Relaxed crystal structures

LaCuGeH (P-3m1), relaxed in r2SCAN:
{"group": "P-3m1", "cell": {"a": 4.223, "c": 8.754}, "sites": [["La", "1a", 0, 0, 0], ["La", "1b", 0, 0, 0.5], ["Cu", "2d", "1/3", "2/3", 0.239], ["Ge", "2d", "1/3", "2/3", 0.7303], ["H", "2d", "1/3", "2/3", 0.0503]]}

Nb6CuGe (Pm-3), relaxed in r2SCAN:
{"group": "Pm-3", "cell": {"a": 5.125}, "sites": [["Ge", "1a", 0, 0, 0], ["Cu", "1b", 0.5, 0.5, 0.5], ["Nb", "6f", 0.2524, 0, 0.5]]}

Ti6CuGe (Pm-3), relaxed in r2SCAN:
{"group": "Pm-3", "cell": {"a": 5}, "sites": [["Ge", "1a", 0, 0, 0], ["Cu", "1b", 0.5, 0.5, 0.5], ["Ti", "6f", 0.2546, 0, 0.5]]}

Ta6CuGe (Pm-3), relaxed in r2SCAN:
{"group": "Pm-3", "cell": {"a": 5.125}, "sites": [["Ge", "1a", 0, 0, 0], ["Cu", "1b", 0.5, 0.5, 0.5], ["Ta", "6f", 0.2508, 0, 0.5]]}

Nb4CuGe (I422), relaxed in r2SCAN:
{"group": "I422", "cell": {"a": 6.234, "c": 5.101}, "sites": [["Ge", "2a", 0, 0, 0], ["Cu", "2b", 0, 0, 0.5], ["Nb", "8j", 0.1561, 0.6561, 0.25]]}

Ti2Nb2CuGe (F222), relaxed in PBEsol:
{"group": "F222", "cell": {"a": 8.792, "b": 8.589, "c": 5.008}, "sites": [["Ge", "4a", 0, 0, 0], ["Cu", "4b", 0, 0, 0.5], ["Ti", "8j", 0.405, 0.25, 0.25], ["Nb", "8i", 0.25, 0.9015, 0.25]]}

Ti2Nb2CuGe (F222), relaxed in r2SCAN:
{"group": "F222", "cell": {"a": 8.862, "b": 8.67, "c": 5.037}, "sites": [["Ge", "4a", 0, 0, 0], ["Cu", "4b", 0, 0, 0.5], ["Ti", "8j", 0.4053, 0.25, 0.25], ["Nb", "8i", 0.25, 0.9021, 0.25]]}

Ti4CuGe (I422), relaxed in r2SCAN:
{"group": "I422", "cell": {"a": 6.176, "c": 5.027}, "sites": [["Ge", "2a", 0, 0, 0], ["Cu", "2b", 0, 0, 0.5], ["Ti", "8j", 0.154, 0.654, 0.25]]}

Ti2Ta2CuGe (F222), relaxed in r2SCAN:
{"group": "F222", "cell": {"a": 8.837, "b": 8.742, "c": 4.978}, "sites": [["Ge", "4a", 0, 0, 0], ["Cu", "4b", 0, 0, 0.5], ["Ti", "8j", 0.4034, 0.25, 0.25], ["Ta", "8i", 0.25, 0.9047, 0.25]]}

TiNb3CuGe (C2), relaxed in PBEsol:
{"group": "C2", "cell": {"a": 5.035, "b": 8.744, "c": 5.015, "beta": 119.98}, "sites": [["Ge", "2a", 0, 0, 0], ["Cu", "2a", 0, 0.5, 0], ["Ti", "2b", 0, 0.4077, 0.5], ["Nb", "2b", 0, 0.0979, 0.5], ["Nb", "4c", 0.6532, 0.2503, 0.806]]}

Nb4CuGeH2 (I422), relaxed in PBEsol:
{"group": "I422", "cell": {"a": 6.255, "c": 5.199}, "sites": [["Ge", "2a", 0, 0, 0], ["Cu", "2b", 0, 0, 0.5], ["Nb", "8j", 0.1644, 0.6644, 0.25], ["H", "4c", 0, 0.5, 0]]}

TiNb3CuGe (C2), relaxed in r2SCAN:
{"group": "C2", "cell": {"a": 5.059, "b": 8.816, "c": 5.055, "beta": 119.83}, "sites": [["Ge", "2a", 0, 0, 0], ["Cu", "2a", 0, 0.4999, 0], ["Ti", "2b", 0, 0.4081, 0.5], ["Nb", "2b", 0, 0.0973, 0.5], ["Nb", "4c", 0.6537, 0.2502, 0.807]]}

Ti5MoCuGe (Pmm2), relaxed in PBEsol:
{"group": "Pmm2", "cell": {"a": 4.944, "b": 4.927, "c": 4.931}, "sites": [["Ge", "1a", 0, 0, 0], ["Cu", "1d", 0.5, 0.5, 0.5109], ["Mo", "1b", 0, 0.5, 0.256], ["Ti", "1b", 0, 0.5, 0.7474], ["Ti", "2e", 0.2523, 0, 0.4947], ["Ti", "2h", 0.5, 0.2538, 0.0129]]}

Ti5NbCuGe (Pmm2), relaxed in r2SCAN:
{"group": "Pmm2", "cell": {"a": 5.027, "b": 5.013, "c": 5.024}, "sites": [["Ge", "1a", 0, 0, 0], ["Cu", "1d", 0.5, 0.5, 0.5099], ["Nb", "1b", 0, 0.5, 0.2587], ["Ti", "1b", 0, 0.5, 0.7483], ["Ti", "2e", 0.2539, 0, 0.4972], ["Ti", "2h", 0.5, 0.2535, 0.0057]]}

Ti5WCuGe (Pmm2), relaxed in PBEsol:
{"group": "Pmm2", "cell": {"a": 4.92, "b": 4.922, "c": 4.975}, "sites": [["Ge", "1a", 0, 0, 0], ["Cu", "1d", 0.5, 0.5, 0.5106], ["W", "1b", 0, 0.5, 0.2554], ["Ti", "1b", 0, 0.5, 0.7487], ["Ti", "2e", 0.2513, 0, 0.4941], ["Ti", "2h", 0.5, 0.2545, 0.0152]]}

Ti5MoCuGe (Pmm2), relaxed in r2SCAN:
{"group": "Pmm2", "cell": {"a": 4.996, "b": 4.978, "c": 4.959}, "sites": [["Ge", "1a", 0, 0, 0], ["Cu", "1d", 0.5, 0.5, 0.5112], ["Mo", "1b", 0, 0.5, 0.2549], ["Ti", "1b", 0, 0.5, 0.7471], ["Ti", "2e", 0.2528, 0, 0.4941], ["Ti", "2h", 0.5, 0.2536, 0.0128]]}
